Relaxed surfaces of NaY2CuSe4 (Cmcm)

Miller indices refer to the conventional cell with roughly a = 4.1 Å, b = 13.4 Å, c = 13.9 Å. A slab's termination, or an adsorbate's site, needn't be the most stable one. Unless it was free, the lattice is the bulk crystal's, which may come from another functional.

A (010) slab (4 Cu, 4 Na, 16 Se and 8 Y atoms), relaxed in r2SCAN:
32
Lattice="4.0475 0 0 0 14.2208 0 0 0 32.4696" pbc="T T F"
Na 0 10.666 8.414
Se 2.024 8.68 9.305
Se 2.024 12.652 9.305
Cu 2.024 10.666 10.77
Y 0 8.158 11.182
Y 0 13.173 11.182
Se 0 10.666 12.263
Se 2.024 0.113 12.804
Se 2.024 6.997 12.804
Se 0 3.555 13.589
Na 2.024 10.666 14.591
Y 0 1.027 14.703
Y 0 6.083 14.703
Cu 2.024 3.555 14.967
Se 0 8.76 15.898
Se 0 12.571 15.898
Se 2.024 1.65 16.571
Se 2.024 5.461 16.571
Cu 0 10.666 17.503
Y 2.024 8.137 17.766
Y 2.024 13.194 17.766
Na 0 3.555 17.879
Se 2.024 10.666 18.88
Se 0 7.224 19.666
Se 0 14.108 19.666
Se 2.024 3.555 20.206
Y 2.024 1.048 21.287
Y 2.024 6.063 21.287
Cu 0 3.555 21.699
Se 0 1.569 23.164
Se 0 5.541 23.164
Na 2.024 3.555 24.056

A (001) slab (2 Cu, 2 Na, 8 Se and 4 Y atoms), relaxed in r2SCAN with the first 7 atoms held:
16
Lattice="4.0475 0 0 2.0238 6.7654 0 0 0 27.6325" pbc="T T F"
Se 0 0 11.205
Y 2.024 1.826 12.156
Se 4.048 3.671 12.872
Se 2.024 0.709 14.76
Cu 4.048 2.098 14.76
Na 2.024 5.202 14.76
Se 4.048 3.671 16.649
Se 4.048 5.984 7.563
Cu 2.024 4.891 7.95
Na 4.048 1.196 8.354
Se 2.024 3.052 9.509
Y 4.048 4.936 10.2
Y 2.024 1.821 17.475
Se 4.048 0.049 18.45
Y 4.048 4.849 19.103
Se 2.024 3.233 19.989

A (130) slab (8 Cu, 8 Na, 32 Se and 16 Y atoms), relaxed in r2SCAN with the first 26 atoms held:
64
Lattice="9.0901 0 0 0 14.2208 0 0 0 27.5597" pbc="T T F"
Se 0.029 8.777 11.713
Se 0.029 12.554 11.713
Y 6.394 8.061 11.987
Y 6.394 13.27 11.987
Se 3.683 0 12.274
Se 3.683 7.11 12.274
Y 0.973 0.951 12.56
Y 0.973 6.159 12.56
Se 7.338 1.667 12.834
Se 7.338 5.443 12.834
Se 1.804 3.555 13.306
Na 4.847 3.555 13.318
Cu 5.245 10.666 13.675
Cu 8.509 3.555 13.885
Na 8.907 10.666 14.242
Se 2.86 10.666 14.253
Se 6.416 8.777 14.726
Se 6.416 12.554 14.726
Y 3.691 8.061 14.999
Y 3.691 13.27 14.999
Se 0.98 0 15.286
Se 0.98 7.11 15.286
Y 7.36 0.951 15.573
Y 7.36 6.159 15.573
Se 4.635 1.667 15.846
Se 4.635 5.443 15.846
Se 8.23 10.666 8.223
Cu 1.512 10.666 8.256
Se 2.656 8.607 8.358
Na 4.971 10.666 8.412
Se 2.656 12.725 8.358
Y 9.075 8.067 9.074
Y 9.075 13.264 9.074
Se 6.373 7.14 9.293
Se 6.373 14.191 9.293
Y 3.712 0.831 9.628
Y 3.712 6.28 9.628
Se 0.968 1.636 9.814
Se 0.968 5.475 9.814
Se 4.424 3.555 9.936
Na 7.457 3.555 10.322
Cu 7.935 10.666 10.647
Cu 2.148 3.555 10.841
Na 2.525 10.666 11.227
Se 5.551 10.666 11.263
Na 2.139 3.555 16.332
Se 8.203 3.555 16.297
Cu 2.516 10.666 16.719
Cu 5.819 3.555 16.913
Na 6.297 10.666 17.237
Se 0.239 10.666 17.623
Se 3.695 8.746 17.745
Se 3.695 12.585 17.745
Y 0.952 7.941 17.932
Y 0.952 13.39 17.932
Se 7.381 0.03 18.267
Se 7.381 7.081 18.267
Y 4.679 0.957 18.486
Y 4.679 6.154 18.486
Na 8.783 3.555 19.148
Se 2.008 1.496 19.202
Se 2.008 5.614 19.202
Cu 3.152 3.555 19.304
Se 5.524 3.555 19.336

A (011) slab (6 Cu, 6 Na, 24 Se and 12 Y atoms), relaxed in r2SCAN with the first 23 atoms held:
48
Lattice="4.0475 0 0 0 19.6294 0 0 0 30.5837" pbc="T T F"
Y 2.024 3.606 12.084
Se 0 17.055 12.125
Se 2.024 10.252 12.551
Na 0 7.829 12.744
Se 2.024 0.835 12.97
Cu 2.024 18.012 13.131
Y 0 12.043 13.395
Se 0 4.176 14.062
Se 2.024 13.99 14.062
Y 0 15.938 14.729
Cu 2.024 9.969 14.993
Se 2.024 7.516 15.155
Na 0 0.522 15.38
Se 2.024 17.729 15.573
Y 2.024 4.745 16.04
Se 0 10.926 15.999
Se 2.024 2.089 17.026
Y 0 8.27 16.985
Se 0 14.915 17.453
Na 2.024 12.492 17.645
Se 0 5.499 17.871
Cu 0 3.046 18.032
Y 2.024 16.706 18.296
Se 0 5.756 7.566
Na 2.024 2.351 8.293
Y 2.024 7.299 8.554
Se 0 9.501 8.821
Se 2.024 19.289 9.126
Cu 0 5.409 9.976
Y 2.024 11.149 9.968
Se 0 2.984 10.25
Se 0 12.995 10.559
Y 0 0.061 10.931
Se 2.024 6.342 11.114
Na 2.024 15.232 11.102
Se 2.024 8.825 18.952
Se 0 18.59 19.113
Y 2.024 1.037 19.527
Se 0 12.016 19.769
Cu 0 14.542 19.898
Se 0 2.646 20.489
Na 2.024 5.128 20.453
Y 0 9.245 20.991
Se 2.024 15.393 20.953
Y 2.024 12.695 21.412
Se 0 6.751 22.177
Cu 2.024 7.824 22.677
Se 2.024 10.286 22.754
